Relaxed surfaces of MnGeCo2 (Fm-3m)

Miller indices refer to the conventional cell with roughly a = 5.7 Å. A slab's termination, or an adsorbate's site, needn't be the most stable one. Unless it was free, the lattice is the bulk crystal's, which may come from another functional.

A (110) slab (10 Co, 5 Ge and 5 Mn atoms, net moment 25.1 μB), relaxed in RPBE:
20
Lattice="4.0873 0 0 0 5.7803 0 0 0 22.4546" pbc="T T F"
Mn 0 0 7.064
Ge 0 2.89 7.087
Co 2.044 1.517 7.243
Co 2.044 4.264 7.243
Ge 2.044 0 9.159
Co 0 1.448 9.191
Mn 2.044 2.89 9.215
Co 0 4.333 9.191
Mn 0 0 11.227
Co 2.044 1.431 11.227
Ge 0 2.89 11.227
Co 2.044 4.35 11.227
Mn 2.044 2.89 13.24
Ge 2.044 0 13.296
Co 0 1.448 13.263
Co 0 4.333 13.263
Co 2.044 1.517 15.211
Co 2.044 4.264 15.211
Mn 0 0 15.391
Ge 0 2.89 15.367

A (110) slab with O added as an adsorbate (20 Co, 10 Ge, 10 Mn and 1 O atoms, net moment 50.7 μB), relaxed in RPBE with the first 24 atoms held:
41
Lattice="4.0873 5.7803 0 -4.0873 5.7803 0 0 0 22.4546" pbc="T T F"
Mn 0 0 5.814
Ge 0 2.89 5.837
Mn 0 5.78 5.814
Ge 0 8.67 5.837
Co -2.044 4.264 5.993
Co 2.044 4.264 5.993
Co -2.044 7.297 5.993
Co 2.044 7.297 5.993
Co 0 1.448 7.941
Co 0 4.333 7.941
Ge -2.044 5.78 7.909
Ge 2.044 5.78 7.909
Co 0 7.228 7.941
Co 0 10.113 7.941
Mn -2.044 2.89 7.965
Mn 2.044 2.89 7.965
Mn 0 0 9.977
Ge 0 2.89 9.977
Co -2.044 4.35 9.977
Co 2.044 4.35 9.977
Mn 0 5.78 9.977
Co -2.044 7.211 9.977
Co 2.044 7.211 9.977
Ge 0 8.67 9.977
Co 0.02 1.432 12.029
Mn 2.044 2.914 12
Co -0.02 4.348 12.029
Ge -2.044 5.78 11.989
Co -0.02 7.212 12.029
Mn 2.044 8.647 12
Co 0.02 10.129 12.029
Ge 2.044 5.78 12.055
Co -2.044 4.186 14.019
Co 2.044 4.322 13.983
Co 2.044 7.239 13.983
Co -2.044 7.374 14.019
Ge 0 2.89 14.081
Ge 0 8.67 14.081
Mn -4.035 5.78 14.261
Mn -0.052 5.78 14.261
O -2.044 5.781 15.067

A (110) slab with O added as an adsorbate (20 Co, 10 Ge, 10 Mn and 1 O atoms, net moment 50 μB), relaxed in RPBE with the first 24 atoms held:
41
Lattice="4.0873 5.7803 0 -4.0873 5.7803 0 0 0 22.4546" pbc="T T F"
Mn 0 0 5.814
Ge 0 2.89 5.837
Mn 0 5.78 5.814
Ge 0 8.67 5.837
Co -2.044 4.264 5.993
Co 2.044 4.264 5.993
Co -2.044 7.297 5.993
Co 2.044 7.297 5.993
Co 0 1.448 7.941
Co 0 4.333 7.941
Ge -2.044 5.78 7.909
Ge 2.044 5.78 7.909
Co 0 7.228 7.941
Co 0 10.113 7.941
Mn -2.044 2.89 7.965
Mn 2.044 2.89 7.965
Mn 0 0 9.977
Ge 0 2.89 9.977
Co -2.044 4.35 9.977
Co 2.044 4.35 9.977
Mn 0 5.78 9.977
Co -2.044 7.211 9.977
Co 2.044 7.211 9.977
Ge 0 8.67 9.977
Co 0.001 1.441 12.034
Mn -2.04 2.902 11.998
Co 0.004 4.342 12.021
Ge -2.037 5.78 11.978
Co 0.004 7.219 12.021
Mn -2.04 8.659 11.998
Co 0.001 10.12 12.034
Ge 2.053 5.78 12.068
Co 2.05 4.225 13.981
Co -2.068 4.359 14.004
Co -2.068 7.202 14.004
Co 2.05 7.336 13.981
Ge -0.02 2.934 14.103
Ge -0.02 8.626 14.103
Mn 0.072 5.78 14.183
Mn 4.026 5.78 14.191
O -2.57 5.78 15.189

A (110) slab (20 Co, 10 Ge and 10 Mn atoms, net moment 50.1 μB), relaxed in RPBE with the first 24 atoms held:
40
Lattice="4.0873 5.7803 0 -4.0873 5.7803 0 0 0 22.4546" pbc="T T F"
Mn 0 0 5.814
Ge 0 2.89 5.837
Mn 0 5.78 5.814
Ge 0 8.67 5.837
Co -2.044 4.264 5.993
Co 2.044 4.264 5.993
Co -2.044 7.297 5.993
Co 2.044 7.297 5.993
Co 0 1.448 7.941
Co 0 4.333 7.941
Ge -2.044 5.78 7.909
Ge 2.044 5.78 7.909
Co 0 7.228 7.941
Co 0 10.113 7.941
Mn -2.044 2.89 7.965
Mn 2.044 2.89 7.965
Mn 0 0 9.977
Ge 0 2.89 9.977
Co -2.044 4.35 9.977
Co 2.044 4.35 9.977
Mn 0 5.78 9.977
Co -2.044 7.211 9.977
Co 2.044 7.211 9.977
Ge 0 8.67 9.977
Co 0 1.447 12.014
Mn -2.044 2.89 11.989
Mn 2.044 2.89 11.989
Co 0 4.333 12.014
Ge -2.044 5.78 12.045
Ge 2.044 5.78 12.045
Co 0 7.227 12.014
Co 0 10.113 12.014
Co -2.044 4.264 13.961
Co 2.044 4.263 13.961
Co -2.044 7.297 13.961
Co 2.044 7.297 13.961
Mn 0 0 14.139
Ge 0 2.89 14.118
Mn 0 5.78 14.139
Ge 0 8.67 14.118
